Relaxed crystal structures

Ni3SnGe2 (P6/mmm), relaxed in r2SCAN:
{"group": "P6/mmm", "cell": {"a": 5.168, "c": 3.834}, "sites": [["Ni", "3f", 0.5, 0, 0], ["Sn", "1a", 0, 0, 0], ["Ge", "2d", "1/3", "2/3", 0.5]]}

Ni3SnGe2 (Immm), relaxed in r2SCAN:
{"group": "Immm", "cell": {"a": 5.185, "b": 7.618, "c": 8.966}, "sites": [["Ni", "4g", 0, 0.2566, 0], ["Ni", "8k", 0.25, 0.25, 0.25], ["Sn", "4h", 0, 0.1876, 0.5], ["Ge", "4i", 0, 0, 0.1564], ["Ge", "4j", 0.5, 0, 0.3208]]}

Ni3SnGe (R-3m), relaxed in r2SCAN:
{"group": "R-3m", "cell": {"a": 5.156, "c": 18.374}, "sites": [["Ni", "18h", 0.4957, 0.5043, 0.1014], ["Sn", "6c", 0, 0, 0.1141], ["Ge", "6c", 0, 0, 0.3306]]}

Ni3SnGe (P-6m2), relaxed in r2SCAN:
{"group": "P-6m2", "cell": {"a": 3.944, "c": 5.142}, "sites": [["Ni", "2g", 0, 0, 0.243], ["Ni", "1e", "2/3", "1/3", 0], ["Ge", "1c", "1/3", "2/3", 0], ["Sn", "1f", "2/3", "1/3", 0.5]]}

Ni3SnGe (Pnma), relaxed in r2SCAN:
{"group": "Pnma", "cell": {"a": 6.678, "b": 5.146, "c": 8.006}, "sites": [["Ni", "8d", 0.2563, 0.003, 0.1061], ["Ni", "4c", 0.906, 0.25, 0.1431], ["Ge", "4c", 0.5622, 0.25, 0.0964], ["Sn", "4c", 0.5887, 0.25, 0.6447]]}

Ni3SnGe (Pmma), relaxed in r2SCAN:
{"group": "Pmma", "cell": {"a": 5.157, "b": 3.757, "c": 7.091}, "sites": [["Ni", "2a", 0, 0, 0], ["Ni", "2d", 0, 0.5, 0.5], ["Ni", "2e", 0.25, 0, 0.6838], ["Sn", "2e", 0.25, 0, 0.3177], ["Ge", "2f", 0.25, 0.5, 0.8776]]}
